Relaxed structures from a DFT study of interstitial Al at the Si core of the basal 90° Shockley partial in SiC (P63mc)

They can include metastable forms and reference structures, such as a clean host or a free molecule. Learned potentials proposed many of the starting structures, and made any amorphous part.

The defect in the perfect supercell (AlC448Si448, charge +3), relaxed in r2SCAN:
897
Lattice="18.6574 -20.1532 -1.5388 18.6574 20.1532 1.5388 0 0 12.3107" pbc="T T T"
Si 17.749 -17.608 0.013
C 17.767 -15.731 0.003
Si 15.983 -15.105 0.001
Si 21.326 -15.1 0.003
C 15.991 -13.224 0
C 21.323 -13.223 0
Si 14.212 -12.592 0
Si 19.545 -12.587 0.001
Si 24.88 -12.589 0.001
C 14.215 -10.701 0
C 19.546 -10.699 0
C 24.876 -10.699 0
Si 10.664 -10.08 0
Si 15.992 -10.074 0
Si 21.323 -10.072 0
Si 26.653 -10.075 0
C 10.664 -8.191 0
C 15.993 -8.188 0
C 21.323 -8.187 0
C 26.652 -8.188 0
Si 7.122 -7.576 0
Si 12.443 -7.559 0
Si 17.77 -7.555 0
Si 23.099 -7.555 0
Si 28.427 -7.559 0
C 7.128 -5.679 0
C 12.442 -5.664 0
C 17.77 -5.662 0
C 23.099 -5.662 0
C 28.429 -5.664 0
Si 5.366 -5.096 0
Si 10.671 -5.043 0
Si 15.995 -5.039 0
Si 21.322 -5.037 0
Si 26.649 -5.039 0
Si 31.973 -5.044 0
C 5.427 -3.195 0
C 10.668 -3.153 0
C 15.994 -3.151 0
C 21.323 -3.15 0
C 26.652 -3.151 0
C 31.981 -3.152 0
Si 3.729 -2.657 0
Si 8.904 -2.521 0
Si 14.221 -2.52 0
Si 19.546 -2.519 0
Si 24.873 -2.519 0
Si 30.196 -2.52 0
Al 1.778 -1.471 0
C 3.537 -0.642 0
C 8.887 -0.627 0
C 14.217 -0.625 0
C 19.546 -0.625 0
C 24.875 -0.625 0
C 30.203 -0.625 0
C 35.503 -0.619 0
Si 5.373 0.009 0
Si 10.673 0 0
Si 15.996 -0.002 0
Si 21.322 -0.001 0
Si 26.649 -0.001 0
Si 31.969 0.003 0
C 18.661 -18.271 1.533
C 15.102 -15.738 1.54
C 20.433 -15.731 1.541
Si 18.654 -15.1 1.542
C 13.327 -13.227 1.539
C 18.657 -13.222 1.54
C 23.989 -13.224 1.539
Si 16.878 -12.589 1.54
Si 22.213 -12.587 1.54
C 11.551 -10.702 1.539
C 16.881 -10.7 1.539
C 22.211 -10.699 1.539
Si 13.328 -10.077 1.54
Si 18.657 -10.072 1.539
Si 23.988 -10.073 1.539
C 8 -8.193 1.541
C 13.328 -8.189 1.539
C 18.658 -8.188 1.539
C 23.987 -8.188 1.539
C 29.317 -8.189 1.539
Si 9.781 -7.564 1.54
Si 15.106 -7.557 1.539
Si 20.434 -7.554 1.539
Si 25.763 -7.556 1.539
C 9.78 -5.666 1.54
C 15.106 -5.663 1.539
C 20.435 -5.662 1.539
C 25.764 -5.663 1.539
C 31.093 -5.665 1.539
Si 8.013 -5.05 1.543
Si 13.332 -5.04 1.54
Si 18.659 -5.038 1.539
Si 23.986 -5.038 1.539
Si 29.311 -5.041 1.539
C 8.015 -3.156 1.544
C 13.33 -3.152 1.539
C 18.658 -3.15 1.539
C 23.987 -3.15 1.539
C 29.316 -3.151 1.539
Si 11.56 -2.52 1.54
Si 16.883 -2.519 1.539
Si 22.21 -2.519 1.539
Si 27.535 -2.519 1.539
Si 32.854 -2.52 1.539
C 0.897 -0.643 1.524
C 6.217 -0.631 1.539
C 11.552 -0.626 1.539
C 16.881 -0.625 1.539
C 22.211 -0.624 1.539
C 27.54 -0.625 1.539
C 32.863 -0.626 1.541
Si 8.015 0.004 1.539
Si 13.334 -0.001 1.539
Si 18.659 -0.002 1.539
Si 23.986 -0.001 1.539
Si 29.31 0 1.54
C 2.669 1.921 1.545
C 7.997 1.887 1.54
C 13.328 1.887 1.539
C 18.658 1.888 1.539
C 23.987 1.888 1.539
C 29.317 1.888 1.539
C 34.645 1.891 1.541
Si 4.465 2.546 1.545
Si 9.783 2.522 1.539
Si 15.107 2.518 1.539
Si 20.434 2.517 1.539
Si 25.762 2.518 1.539
Si 31.087 2.522 1.54
C 4.445 4.422 1.539
C 9.773 4.413 1.539
C 15.104 4.413 1.539
C 20.434 4.413 1.539
C 25.765 4.413 1.539
C 31.095 4.414 1.539
Si 8.002 5.043 1.54
Si 13.329 5.036 1.539
Si 18.658 5.033 1.539
Si 23.987 5.034 1.539
Si 29.315 5.038 1.539
C 7.996 6.926 1.539
C 13.326 6.925 1.539
C 18.657 6.925 1.539
C 23.988 6.926 1.539
C 29.319 6.926 1.539
Si 11.55 7.557 1.539
Si 16.88 7.551 1.539
Si 22.212 7.55 1.539
Si 27.542 7.554 1.539
C 16.879 9.45 1.539
C 11.549 9.451 1.539
C 22.212 9.451 1.539
C 27.543 9.45 1.539
Si 13.324 10.071 1.539
Si 18.655 10.062 1.539
Si 23.991 10.066 1.539
C 13.325 11.963 1.539
C 18.656 11.961 1.539
C 23.991 11.965 1.539
Si 15.097 12.587 1.539
Si 20.434 12.568 1.539
C 15.101 14.488 1.539
C 20.433 14.481 1.539
Si 18.657 15.072 1.539
C 18.681 17.023 1.539
Si 16.851 17.642 1.539
Si 20.429 -17.607 1.557
Si 6.265 -2.524 1.564
Si 34.616 0.012 1.553
Si 2.728 0.096 1.643
Si 17.759 -17.627 3.082
C 17.769 -15.741 3.077
Si 15.987 -15.109 3.078
Si 21.326 -15.102 3.081
C 15.992 -13.227 3.078
C 21.323 -13.223 3.078
Si 14.213 -12.593 3.078
Si 19.546 -12.588 3.079
Si 24.879 -12.59 3.079
C 14.216 -10.701 3.078
C 19.546 -10.699 3.078
C 24.876 -10.7 3.078
Si 10.664 -10.08 3.079
Si 15.992 -10.074 3.078
Si 21.323 -10.072 3.078
Si 26.653 -10.075 3.078
C 10.664 -8.19 3.079
C 15.993 -8.188 3.078
C 21.323 -8.187 3.078
C 26.652 -8.188 3.078
Si 7.114 -7.566 3.079
Si 12.443 -7.559 3.079
Si 17.77 -7.555 3.078
Si 23.099 -7.555 3.078
Si 28.427 -7.559 3.078
C 7.109 -5.664 3.077
C 12.442 -5.664 3.079
C 17.77 -5.662 3.078
C 23.099 -5.662 3.078
C 28.428 -5.664 3.078
Si 5.34 -5.05 3.083
Si 10.671 -5.042 3.08
Si 15.995 -5.039 3.078
Si 21.322 -5.037 3.078
Si 26.649 -5.039 3.078
Si 31.973 -5.044 3.078
C 5.33 -3.151 3.074
C 10.669 -3.152 3.08
C 15.994 -3.151 3.078
C 21.323 -3.15 3.078
C 26.651 -3.151 3.078
C 31.98 -3.153 3.078
Si 3.57 -2.511 3.095
Si 8.904 -2.521 3.084
Si 14.221 -2.52 3.078
Si 19.547 -2.519 3.078
Si 24.873 -2.519 3.078
Si 30.196 -2.52 3.078
C 3.571 -0.618 3.104
C 8.886 -0.626 3.078
C 14.217 -0.625 3.078
C 19.546 -0.625 3.078
C 24.875 -0.625 3.078
C 30.203 -0.626 3.079
C 35.538 -0.631 3.074
Si 5.362 0.013 3.092
Si 10.672 0.001 3.078
Si 15.996 -0.002 3.078
Si 21.322 -0.001 3.078
Si 26.649 -0.001 3.078
Si 31.968 0.002 3.082
Si 37.292 0.009 3.106
C 5.335 1.891 3.079
C 10.663 1.887 3.078
C 15.993 1.887 3.078
C 21.323 1.888 3.078
C 26.652 1.888 3.078
C 31.981 1.888 3.079
Si 7.121 2.528 3.081
Si 12.444 2.519 3.078
Si 17.771 2.517 3.078
Si 23.098 2.517 3.078
Si 28.425 2.52 3.078
Si 33.748 2.527 3.082
C 7.109 4.416 3.078
C 12.438 4.413 3.078
C 17.769 4.413 3.078
C 23.1 4.413 3.078
C 28.43 4.413 3.078
Si 5.338 5.05 3.081
Si 10.665 5.039 3.078
Si 15.993 5.034 3.078
Si 21.323 5.033 3.078
Si 26.651 5.036 3.078
Si 31.978 5.042 3.079
C 10.661 6.926 3.078
C 15.992 6.925 3.078
C 21.323 6.926 3.078
C 26.654 6.926 3.078
Si 19.546 7.549 3.078
Si 8.886 7.559 3.078
Si 14.215 7.553 3.078
Si 24.877 7.552 3.078
Si 30.206 7.557 3.078
C 8.884 9.452 3.078
C 14.214 9.451 3.078
C 19.546 9.45 3.078
C 24.878 9.451 3.078
Si 10.66 10.075 3.078
Si 15.989 10.067 3.078
Si 21.324 10.062 3.079
Si 26.658 10.068 3.079
C 15.99 11.963 3.078
C 21.323 11.962 3.079
Si 12.433 12.591 3.078
Si 17.762 12.577 3.078
Si 23.104 12.578 3.08
C 17.767 14.49 3.078
C 23.101 14.491 3.077
Si 15.978 15.103 3.078
Si 21.323 15.072 3.075
C 15.993 17.001 3.077
C 21.31 17.024 3.056
Si 19.458 17.494 3.223
C 18.658 -18.267 4.617
Si 20.432 -17.619 4.617
C 15.103 -15.74 4.617
C 20.434 -15.736 4.617
Si 18.656 -15.107 4.617
C 13.327 -13.227 4.617
C 18.657 -13.226 4.617
C 23.989 -13.225 4.617
Si 16.879 -12.59 4.617
Si 22.214 -12.587 4.617
C 11.551 -10.702 4.617
C 16.881 -10.7 4.617
C 22.211 -10.699 4.617
Si 13.328 -10.077 4.617
Si 18.657 -10.072 4.617
Si 23.988 -10.072 4.617
C 7.998 -8.19 4.617
C 13.328 -8.189 4.617
C 18.658 -8.188 4.617
C 23.988 -8.187 4.617
C 29.316 -8.19 4.617
Si 9.778 -7.561 4.617
Si 15.106 -7.557 4.617
Si 20.434 -7.554 4.617
Si 25.763 -7.556 4.617
C 9.775 -5.664 4.617
C 15.106 -5.663 4.617
C 20.435 -5.662 4.617
C 25.764 -5.663 4.617
C 31.092 -5.665 4.616
Si 8.005 -5.045 4.618
Si 13.332 -5.04 4.617
Si 18.659 -5.038 4.617
Si 23.986 -5.038 4.617
Si 29.311 -5.041 4.616
C 7.999 -3.152 4.616
C 13.33 -3.151 4.617
C 18.658 -3.15 4.617
C 23.987 -3.15 4.617
C 29.315 -3.152 4.616
Si 6.233 -2.52 4.622
Si 11.56 -2.52 4.618
Si 16.884 -2.519 4.617
Si 22.21 -2.519 4.617
Si 27.534 -2.519 4.616
Si 32.851 -2.522 4.621
C 0.891 -0.631 4.614
C 6.227 -0.626 4.621
C 11.552 -0.625 4.617
C 16.881 -0.625 4.617
C 22.211 -0.624 4.617
C 27.539 -0.625 4.617
C 32.87 -0.627 4.616
Si 2.667 0.014 4.638
Si 8.012 0.003 4.62
Si 13.333 -0.001 4.617
Si 18.659 -0.002 4.617
Si 23.986 -0.001 4.617
Si 29.31 0 4.618
Si 34.635 0.004 4.623
C 2.666 1.892 4.619
C 7.999 1.888 4.617
C 13.328 1.887 4.617
C 18.658 1.888 4.617
C 23.987 1.888 4.617
C 29.317 1.888 4.617
C 34.648 1.887 4.616
Si 4.45 2.531 4.62
Si 9.782 2.522 4.617
Si 15.107 2.518 4.617
Si 20.434 2.517 4.617
Si 25.762 2.518 4.617
Si 31.087 2.522 4.618
C 4.443 4.417 4.617
C 9.774 4.414 4.617
C 15.104 4.413 4.617
C 20.434 4.413 4.617
C 25.765 4.413 4.617
C 31.095 4.414 4.617
Si 8.002 5.043 4.618
Si 13.329 5.036 4.617
Si 18.657 5.033 4.617
Si 23.987 5.034 4.617
Si 29.315 5.038 4.617
C 7.996 6.927 4.617
C 13.326 6.925 4.617
C 18.657 6.925 4.617
C 23.988 6.926 4.617
C 29.319 6.926 4.617
Si 11.55 7.556 4.617
Si 16.88 7.551 4.617
Si 22.212 7.55 4.617
Si 27.542 7.554 4.617
C 16.88 9.45 4.617
C 27.543 9.45 4.618
C 11.548 9.451 4.617
C 22.212 9.45 4.617
Si 13.324 10.071 4.617
Si 18.656 10.064 4.617
Si 23.991 10.067 4.617
C 13.324 11.963 4.617
C 18.656 11.963 4.617
C 23.989 11.964 4.617
Si 15.097 12.586 4.617
Si 20.435 12.577 4.619
C 15.101 14.487 4.616
C 20.432 14.491 4.617
Si 18.639 15.055 4.64
Si 16.833 17.629 4.635
C 18.607 16.957 4.694
Si 17.759 -17.627 6.151
C 17.769 -15.741 6.157
Si 15.987 -15.109 6.155
Si 21.326 -15.102 6.153
C 15.992 -13.227 6.156
C 21.323 -13.223 6.155
Si 14.213 -12.593 6.156
Si 19.546 -12.588 6.155
Si 24.879 -12.59 6.155
C 14.216 -10.701 6.156
C 19.546 -10.699 6.155
C 24.876 -10.7 6.155
Si 10.663 -10.079 6.156
Si 15.992 -10.074 6.155
Si 21.323 -10.072 6.155
Si 26.653 -10.075 6.156
C 10.663 -8.19 6.156
C 15.993 -8.188 6.155
C 21.323 -8.187 6.156
C 26.652 -8.188 6.156
Si 7.112 -7.564 6.156
Si 12.442 -7.559 6.156
Si 17.77 -7.555 6.155
Si 23.099 -7.555 6.155
Si 28.427 -7.559 6.156
C 7.109 -5.664 6.156
C 12.44 -5.664 6.156
C 17.77 -5.663 6.156
C 23.099 -5.662 6.155
C 28.428 -5.664 6.156
Si 5.339 -5.047 6.156
Si 10.668 -5.042 6.156
Si 15.995 -5.038 6.156
Si 21.322 -5.037 6.155
Si 26.649 -5.039 6.156
Si 31.97 -5.045 6.156
C 5.332 -3.152 6.156
C 10.664 -3.152 6.156
C 15.994 -3.151 6.156
C 21.323 -3.15 6.155
C 26.652 -3.151 6.156
C 31.973 -3.154 6.156
Si 3.565 -2.521 6.156
Si 8.895 -2.521 6.156
Si 14.221 -2.519 6.156
Si 19.547 -2.519 6.156
Si 24.873 -2.519 6.156
Si 30.193 -2.52 6.156
C 3.558 -0.626 6.156
C 8.89 -0.626 6.156
C 14.217 -0.625 6.156
C 19.546 -0.625 6.156
C 24.875 -0.625 6.156
C 30.205 -0.625 6.156
C 35.536 -0.628 6.156
Si 5.343 0.007 6.156
Si 10.672 0 6.156
Si 15.996 -0.001 6.156
Si 21.322 -0.001 6.156
Si 26.648 -0.001 6.156
Si 31.973 0.002 6.156
Si 37.301 0.007 6.156
C 5.333 1.889 6.156
C 10.664 1.887 6.156
C 15.993 1.887 6.156
C 21.323 1.888 6.156
C 26.652 1.888 6.156
C 31.982 1.887 6.156
Si 7.117 2.526 6.156
Si 12.444 2.519 6.156
Si 17.771 2.517 6.156
Si 23.098 2.517 6.156
Si 28.425 2.52 6.156
Si 33.751 2.524 6.156
C 7.109 4.415 6.156
C 12.439 4.413 6.156
C 17.769 4.413 6.156
C 23.1 4.413 6.156
C 28.43 4.413 6.156
Si 5.337 5.047 6.155
Si 10.665 5.039 6.156
Si 15.993 5.034 6.155
Si 21.323 5.033 6.156
Si 26.651 5.036 6.156
Si 31.979 5.041 6.156
C 10.661 6.926 6.155
C 15.991 6.925 6.155
C 21.323 6.925 6.156
C 26.653 6.926 6.156
Si 19.546 7.549 6.155
Si 8.887 7.56 6.155
Si 14.214 7.552 6.156
Si 24.877 7.553 6.156
Si 30.206 7.557 6.156
C 14.213 9.449 6.156
C 19.546 9.449 6.155
C 8.883 9.452 6.155
C 24.877 9.451 6.156
Si 10.659 10.075 6.156
Si 15.987 10.065 6.156
Si 21.323 10.065 6.156
Si 26.656 10.071 6.156
C 15.986 11.958 6.156
C 21.323 11.963 6.156
Si 12.432 12.591 6.155
Si 17.759 12.572 6.161
Si 23.103 12.585 6.157
C 17.756 14.471 6.167
C 23.1 14.489 6.155
Si 15.975 15.1 6.159
Si 21.328 15.101 6.16
C 15.975 16.995 6.164
C 21.32 17.002 6.152
Si 19.547 17.628 6.189
C 18.661 -18.271 7.701
Si 20.429 -17.606 7.676
C 15.102 -15.738 7.694
C 20.433 -15.731 7.693
Si 18.654 -15.1 7.691
C 13.327 -13.227 7.694
C 18.657 -13.222 7.694
C 23.989 -13.224 7.694
Si 16.878 -12.589 7.694
Si 22.213 -12.587 7.693
C 11.551 -10.702 7.694
C 16.881 -10.7 7.694
C 22.211 -10.699 7.694
Si 13.328 -10.077 7.694
Si 18.657 -10.072 7.694
Si 23.988 -10.073 7.694
C 7.998 -8.19 7.694
C 13.328 -8.189 7.694
C 18.658 -8.188 7.694
C 23.988 -8.188 7.694
C 29.316 -8.19 7.695
Si 9.778 -7.561 7.694
Si 15.106 -7.557 7.694
Si 20.435 -7.554 7.694
Si 25.763 -7.556 7.694
C 9.775 -5.664 7.694
C 15.106 -5.663 7.694
C 20.435 -5.662 7.694
C 25.764 -5.663 7.694
C 31.092 -5.665 7.695
Si 8.005 -5.045 7.693
Si 13.332 -5.04 7.694
Si 18.659 -5.038 7.694
Si 23.986 -5.038 7.694
Si 29.311 -5.041 7.695
C 7.999 -3.152 7.695
C 13.33 -3.151 7.694
C 18.658 -3.15 7.694
C 23.987 -3.15 7.694
C 29.315 -3.152 7.695
Si 6.233 -2.52 7.689
Si 11.56 -2.52 7.693
Si 16.884 -2.519 7.694
Si 22.21 -2.519 7.694
Si 27.534 -2.519 7.695
Si 32.851 -2.522 7.69
C 0.891 -0.631 7.698
C 6.227 -0.626 7.69
C 11.552 -0.625 7.695
C 16.881 -0.625 7.694
C 22.211 -0.624 7.694
C 27.539 -0.625 7.694
C 32.87 -0.627 7.695
Si 2.667 0.014 7.673
Si 8.012 0.003 7.692
Si 13.333 -0.001 7.695
Si 18.659 -0.002 7.694
Si 23.986 -0.001 7.694
Si 29.31 0 7.694
Si 34.635 0.004 7.689
C 2.666 1.892 7.693
C 7.999 1.888 7.694
C 13.328 1.887 7.694
C 18.658 1.888 7.694
C 23.987 1.888 7.694
C 29.317 1.888 7.694
C 34.648 1.887 7.695
Si 4.45 2.531 7.691
Si 9.782 2.522 7.694
Si 15.107 2.518 7.694
Si 20.434 2.517 7.694
Si 25.762 2.518 7.694
Si 31.087 2.522 7.694
C 4.443 4.417 7.694
C 9.774 4.414 7.694
C 15.104 4.413 7.694
C 20.434 4.413 7.694
C 25.765 4.413 7.694
C 31.095 4.414 7.694
Si 8.002 5.043 7.693
Si 13.329 5.036 7.694
Si 18.658 5.033 7.694
Si 23.987 5.034 7.694
Si 29.315 5.038 7.694
C 7.996 6.927 7.694
C 13.326 6.924 7.695
C 18.657 6.925 7.694
C 23.988 6.926 7.694
C 29.319 6.926 7.695
Si 11.55 7.556 7.694
Si 16.88 7.55 7.694
Si 22.212 7.551 7.694
Si 27.541 7.555 7.694
C 16.879 9.448 7.694
C 11.548 9.45 7.694
C 22.212 9.451 7.694
C 27.543 9.451 7.694
Si 13.323 10.07 7.694
Si 18.656 10.061 7.694
Si 23.99 10.068 7.694
C 13.322 11.961 7.694
C 18.658 11.955 7.694
C 23.989 11.964 7.694
Si 15.094 12.584 7.694
Si 20.433 12.582 7.694
C 15.094 14.483 7.694
C 20.432 14.488 7.694
Si 18.651 15.094 7.694
C 18.647 16.993 7.694
Si 16.863 17.631 7.694
Si 17.749 -17.608 9.22
C 17.767 -15.731 9.231
Si 15.983 -15.105 9.232
Si 21.326 -15.1 9.231
C 15.991 -13.224 9.233
C 21.323 -13.223 9.233
Si 14.212 -12.592 9.233
Si 19.545 -12.587 9.233
Si 24.88 -12.589 9.233
C 14.216 -10.701 9.233
C 19.546 -10.699 9.233
C 24.876 -10.699 9.233
Si 10.664 -10.08 9.233
Si 15.992 -10.074 9.233
Si 21.323 -10.072 9.233
Si 26.653 -10.075 9.233
C 10.664 -8.19 9.232
C 15.993 -8.188 9.233
C 21.323 -8.187 9.233
C 26.652 -8.188 9.233
Si 7.114 -7.566 9.233
Si 12.443 -7.559 9.233
Si 17.77 -7.555 9.233
Si 23.099 -7.555 9.233
Si 28.427 -7.559 9.233
C 7.109 -5.665 9.234
C 12.442 -5.664 9.233
C 17.77 -5.662 9.233
C 23.099 -5.662 9.233
C 28.428 -5.664 9.234
Si 5.34 -5.05 9.228
Si 10.671 -5.042 9.232
Si 15.995 -5.039 9.233
Si 21.322 -5.037 9.233
Si 26.649 -5.039 9.233
Si 31.973 -5.044 9.233
C 5.33 -3.151 9.237
C 10.669 -3.152 9.231
C 15.994 -3.151 9.233
C 21.323 -3.15 9.233
C 26.651 -3.151 9.234
C 31.98 -3.153 9.234
Si 3.57 -2.511 9.216
Si 8.904 -2.521 9.227
Si 14.221 -2.52 9.233
Si 19.547 -2.519 9.233
Si 24.873 -2.519 9.233
Si 30.196 -2.52 9.234
C 3.571 -0.618 9.207
C 8.886 -0.626 9.233
C 14.217 -0.625 9.233
C 19.546 -0.625 9.233
C 24.875 -0.625 9.233
C 30.203 -0.626 9.233
C 35.538 -0.631 9.237
Si 5.362 0.013 9.22
Si 10.672 0.001 9.233
Si 15.996 -0.002 9.233
Si 21.322 -0.001 9.233
Si 26.649 -0.001 9.233
Si 31.968 0.002 9.23
Si 37.292 0.009 9.205
C 5.335 1.891 9.232
C 10.663 1.887 9.233
C 15.993 1.887 9.233
C 21.323 1.888 9.233
C 26.652 1.888 9.233
C 31.981 1.888 9.233
Si 7.121 2.528 9.23
Si 12.444 2.519 9.233
Si 17.771 2.517 9.233
Si 23.098 2.517 9.233
Si 28.425 2.52 9.233
Si 33.748 2.527 9.229
C 7.109 4.416 9.233
C 12.438 4.413 9.233
C 17.769 4.413 9.233
C 23.1 4.413 9.233
C 28.43 4.413 9.233
Si 5.338 5.05 9.23
Si 10.665 5.039 9.233
Si 15.993 5.034 9.233
Si 21.323 5.033 9.233
Si 26.651 5.036 9.233
Si 31.978 5.042 9.233
C 10.661 6.926 9.234
C 15.991 6.925 9.233
C 21.323 6.925 9.233
C 26.654 6.926 9.233
Si 19.546 7.549 9.233
Si 8.886 7.559 9.233
Si 14.214 7.553 9.233
Si 24.877 7.553 9.233
Si 30.206 7.558 9.233
C 14.213 9.449 9.233
C 19.546 9.449 9.234
C 8.883 9.452 9.233
C 24.877 9.451 9.233
Si 10.659 10.074 9.233
Si 15.987 10.065 9.233
Si 21.323 10.065 9.233
Si 26.656 10.071 9.233
C 15.986 11.958 9.233
C 21.323 11.963 9.233
Si 12.432 12.591 9.233
Si 17.759 12.572 9.227
Si 23.103 12.585 9.232
C 17.756 14.471 9.222
C 23.1 14.489 9.233
Si 15.975 15.1 9.229
Si 21.328 15.101 9.229
C 15.975 16.995 9.225
C 21.32 17.002 9.237
Si 19.547 17.628 9.2
Si 6.265 -2.524 10.747
Si 2.728 0.097 10.668
Si 18.639 15.055 10.749
C 18.607 16.957 10.695
C 18.65 -18.232 10.772
Si 20.433 -17.605 10.772
C 15.103 -15.737 10.772
C 20.434 -15.733 10.772
Si 18.653 -15.1 10.772
C 13.326 -13.226 10.772
C 18.657 -13.223 10.772
C 23.989 -13.222 10.772
Si 16.877 -12.589 10.772
Si 22.213 -12.587 10.772
C 11.551 -10.702 10.772
C 16.881 -10.7 10.772
C 22.211 -10.699 10.772
Si 13.328 -10.076 10.772
Si 18.657 -10.072 10.772
Si 23.988 -10.073 10.772
C 8 -8.193 10.77
C 13.328 -8.189 10.772
C 18.658 -8.188 10.772
C 23.987 -8.188 10.772
C 29.317 -8.189 10.772
Si 9.781 -7.564 10.771
Si 15.106 -7.556 10.772
Si 20.434 -7.554 10.772
Si 25.763 -7.556 10.772
C 9.78 -5.666 10.771
C 15.106 -5.663 10.772
C 20.435 -5.662 10.772
C 25.764 -5.663 10.772
C 31.093 -5.665 10.772
Si 8.013 -5.05 10.768
Si 13.332 -5.04 10.772
Si 18.659 -5.038 10.772
Si 23.986 -5.038 10.772
Si 29.311 -5.041 10.772
C 8.015 -3.156 10.767
C 13.33 -3.151 10.772
C 18.658 -3.15 10.772
C 23.987 -3.15 10.772
C 29.316 -3.151 10.772
Si 11.56 -2.52 10.771
Si 16.883 -2.519 10.772
Si 22.21 -2.519 10.772
Si 27.535 -2.519 10.772
Si 32.854 -2.52 10.772
C 0.897 -0.642 10.787
C 6.217 -0.631 10.772
C 11.552 -0.626 10.772
C 16.881 -0.625 10.772
C 22.211 -0.624 10.772
C 27.54 -0.625 10.772
C 32.863 -0.626 10.77
Si 8.015 0.004 10.772
Si 13.334 -0.001 10.772
Si 18.659 -0.002 10.772
Si 23.986 -0.001 10.772
Si 29.31 0 10.772
Si 34.616 0.012 10.758
C 2.669 1.922 10.767
C 7.997 1.887 10.772
C 13.328 1.887 10.772
C 18.658 1.888 10.772
C 23.987 1.888 10.772
C 29.317 1.888 10.772
C 34.645 1.891 10.77
Si 4.465 2.546 10.766
Si 9.783 2.522 10.772
Si 15.107 2.518 10.772
Si 20.434 2.517 10.772
Si 25.762 2.518 10.772
Si 31.087 2.522 10.771
C 4.445 4.422 10.772
C 9.773 4.413 10.772
C 15.104 4.413 10.772
C 20.434 4.413 10.772
C 25.765 4.413 10.772
C 31.095 4.414 10.772
Si 8.002 5.043 10.771
Si 13.329 5.036 10.772
Si 18.658 5.033 10.772
Si 23.987 5.034 10.772
Si 29.315 5.038 10.772
C 7.996 6.926 10.773
C 13.326 6.925 10.772
C 18.657 6.925 10.772
C 23.988 6.926 10.772
C 29.319 6.926 10.772
Si 11.55 7.556 10.772
Si 16.88 7.551 10.772
Si 22.212 7.55 10.772
Si 27.541 7.554 10.772
C 16.88 9.45 10.772
C 27.543 9.45 10.771
C 11.548 9.451 10.772
C 22.212 9.451 10.772
Si 13.324 10.071 10.772
Si 18.656 10.064 10.772
Si 23.991 10.067 10.771
C 13.324 11.963 10.772
C 18.656 11.963 10.771
C 23.989 11.964 10.771
Si 15.097 12.586 10.772
Si 20.435 12.577 10.77
C 15.101 14.487 10.773
C 20.432 14.491 10.772
Si 16.833 17.629 10.754
Si 19.458 17.494 12.165
Si 37.189 0.095 12.311
C 5.324 1.883 12.311
C 10.663 1.887 12.311
C 15.993 1.887 12.311
C 21.323 1.888 12.311
C 26.652 1.888 12.311
C 31.981 1.888 12.311
Si 7.122 2.524 12.311
Si 12.444 2.519 12.311
Si 17.771 2.517 12.311
Si 23.098 2.517 12.311
Si 28.425 2.52 12.311
Si 33.747 2.529 12.311
C 7.106 4.413 12.311
C 12.438 4.413 12.311
C 17.769 4.413 12.311
C 23.1 4.413 12.311
C 28.43 4.413 12.311
Si 10.665 5.039 12.311
Si 15.993 5.034 12.311
Si 21.323 5.033 12.311
Si 26.651 5.036 12.311
Si 31.977 5.042 12.311
Si 5.338 5.053 12.311
C 10.661 6.926 12.311
C 15.992 6.925 12.311
C 21.323 6.926 12.311
C 26.654 6.926 12.311
Si 19.546 7.549 12.311
Si 8.886 7.56 12.311
Si 14.215 7.553 12.311
Si 24.877 7.552 12.311
Si 30.205 7.557 12.311
C 8.884 9.452 12.311
C 14.214 9.451 12.311
C 19.546 9.45 12.311
C 24.878 9.451 12.311
Si 10.66 10.075 12.311
Si 15.989 10.067 12.311
Si 21.324 10.062 12.31
Si 26.657 10.068 12.31
C 15.99 11.963 12.311
C 21.323 11.962 12.31
Si 12.433 12.591 12.311
Si 17.762 12.577 12.311
Si 23.104 12.578 12.309
C 17.767 14.49 12.311
C 23.101 14.491 12.312
Si 15.978 15.103 12.311
Si 21.323 15.072 12.314
C 15.993 17.001 12.312
C 21.31 17.023 12.333
